Relaxed structures: LiRuBi2O6

In LiRuBi2O6, one Bi atom in 8 was replaced by As or Sn. All runs used one cell of 40 atoms, in which the atoms and the lattice relaxed.

LiRuBi2O6 (P21/c), spin-polarized, not the ground state, relaxed in HSE06:
{"group": "P2_1/c", "cell": {"a": 5.386, "b": 5.947, "c": 9.362, "beta": 124.85}, "sites": [["Bi", "4e", 0.2268, 0.5724, 0.2333], ["Li", "2a", 0, 0, 0], ["O", "4e", 0.1577, 0.6657, 0.9685], ["O", "4e", 0.2581, 0.2312, 0.9346], ["O", "4e", 0.363, 0.5474, 0.7592], ["Ru", "2d", 0.5, 0, 0.5]]}

LiRuBi2O6 (P21/c), spin-polarized, not the ground state, relaxed in PBEsol:
{"group": "P2_1/c", "cell": {"a": 5.396, "b": 5.814, "c": 9.337, "beta": 124.89}, "sites": [["Bi", "4e", 0.2342, 0.5658, 0.2437], ["Li", "2a", 0, 0, 0], ["O", "4e", 0.153, 0.6733, 0.959], ["O", "4e", 0.2678, 0.2167, 0.942], ["O", "4e", 0.3641, 0.5401, 0.757], ["Ru", "2d", 0.5, 0, 0.5]]}

LiRuBi2O6 (P21/c), spin-polarized, not the ground state, relaxed in HISS:
{"group": "P2_1/c", "cell": {"a": 5.393, "b": 6.076, "c": 9.371, "beta": 124.83}, "sites": [["Bi", "4e", 0.2304, 0.5935, 0.2232], ["Li", "2a", 0, 0, 0], ["O", "4e", 0.1771, 0.5517, 0.7594], ["O", "4e", 0.2125, 0.166, 0.5199], ["O", "4e", 0.3725, 0.7477, 0.5645], ["Ru", "2d", 0.5, 0, 0.5]]}

Sn substituting for Bi in LiRuBi2O6 (P21/c), 1 in 8, spin-polarized, not the ground state, relaxed in HSE06:
40
Lattice="5.4668 5.8563 0.0675 -5.3906 5.7857 0.0747 5.4204 0.1302 7.785" pbc="T T T"
Li 5.107 5.844 0.099
O 1.019 3.921 0.241
Li 0.308 5.898 0.236
Ru 2.803 8.605 0.188
O 1.051 9.498 0.381
O 2.05 6.758 0.748
O -3.587 7.212 0.783
Bi 0.102 2.497 1.81
O 3.321 3.57 1.83
O 3.274 8.941 1.975
Bi -2.698 5.49 2.097
O 4.699 6.134 2.071
O -0.6 6.169 2.069
Bi 0.035 8.562 2.182
Sn 2.729 5.581 2.321
O 1.164 4.431 3.156
O 0.952 10.073 3.536
O 1.743 1.027 3.624
O 1.741 6.911 3.627
Li 2.669 3.113 3.938
Ru 0.034 5.871 3.876
Ru 5.396 5.942 3.958
Li 2.855 8.72 3.958
O -1.523 4.8 4.122
O 3.659 4.951 4.194
O -0.873 7.462 4.377
O 4.467 7.5 4.47
O 0.661 5.543 5.718
Bi 8.164 6.336 5.665
Bi 2.771 6.267 5.801
O 6.054 5.702 5.855
O 2.18 2.59 6.031
Bi 5.438 3.526 6.059
O 2.153 8.552 6.064
Bi 5.449 9.197 6.144
O 3.819 10.388 7.26
O 3.539 4.514 7.369
O 4.484 2.042 7.615
O 4.327 7.836 7.598
Ru 8.183 3.129 7.788

Sn substituting for Bi in LiRuBi2O6 (P21/c), 1 in 8, spin-polarized, not the ground state, relaxed in PBEsol:
40
Lattice="5.4317 5.7671 0.0262 -5.3802 5.7199 0.0615 5.3775 0.0818 7.6908" pbc="T T T"
Li 5.296 5.745 0.028
Li 0.169 5.781 0.125
Ru 2.759 8.505 0.123
O 1.03 3.898 0.259
O 1.066 9.495 0.381
O 1.954 6.72 0.632
O -3.611 7.017 0.594
Bi 0.099 2.491 1.838
O 3.255 3.413 1.828
O 3.308 8.809 1.947
Bi -2.729 5.35 2.03
O -0.622 6.041 2.023
O 4.698 6.002 2.007
Bi 0.026 8.35 2.04
Sn 2.685 5.466 2.217
O 1.109 4.295 3.185
O 1.666 6.838 3.471
O 0.922 9.889 3.499
O 1.666 1.027 3.552
Ru 0.031 5.787 3.844
Li 2.679 2.956 3.877
Ru 5.365 5.832 3.88
Li 2.766 8.594 3.912
O 3.659 4.859 4.157
O 3.854 10.486 4.188
O 4.431 1.686 4.29
O 4.46 7.451 4.335
Bi 8.156 6.182 5.643
O 0.636 5.515 5.703
O 5.976 5.623 5.745
O 2.141 2.616 5.913
Bi 5.348 3.348 5.873
Bi 2.772 6.134 5.861
O 2.111 8.42 5.898
Bi 5.363 9.027 5.945
O 9.132 4.542 7.106
O 3.558 4.516 7.334
O 4.41 1.933 7.448
O 4.33 7.669 7.442
Ru 8.09 3.03 7.673

Sn substituting for Bi in LiRuBi2O6 (P21/c), 1 in 8, spin-polarized, not the ground state, relaxed in r2SCAN:
40
Lattice="5.4713 5.8151 0.0555 -5.4005 5.75 0.0659 5.4254 0.113 7.7744" pbc="T T T"
Li 5.249 5.791 0.059
O 1.029 3.911 0.25
Li 0.231 5.855 0.18
Ru 2.793 8.551 0.165
O 1.067 9.495 0.387
O 2.024 6.723 0.694
O -3.616 7.095 0.685
Bi 0.089 2.489 1.829
O 3.288 3.494 1.846
O 4.709 6.062 2.043
O 3.311 8.872 1.977
Bi -2.719 5.437 2.071
O -0.617 6.11 2.056
Bi 0.036 8.475 2.142
Sn 2.72 5.527 2.292
O 1.15 4.371 3.181
O 1.703 6.896 3.536
O 1.742 1.029 3.622
O 0.947 9.967 3.561
Li 2.69 3.015 3.919
Ru 0.039 5.836 3.881
Ru 5.401 5.9 3.943
Li 2.819 8.658 3.963
O 3.656 4.919 4.187
O 3.936 10.565 4.225
O 4.499 1.703 4.312
O 4.489 7.501 4.419
O 0.667 5.544 5.744
Bi 8.186 6.259 5.69
O 6.04 5.683 5.845
Bi 2.795 6.179 5.885
O 2.188 2.608 6
Bi 5.435 3.448 5.995
O 2.156 8.5 6.007
Bi 5.431 9.102 6.072
O 3.829 10.329 7.258
O 3.568 4.538 7.388
O 4.356 7.741 7.546
O 4.481 2.001 7.571
Ru 8.175 3.089 7.771
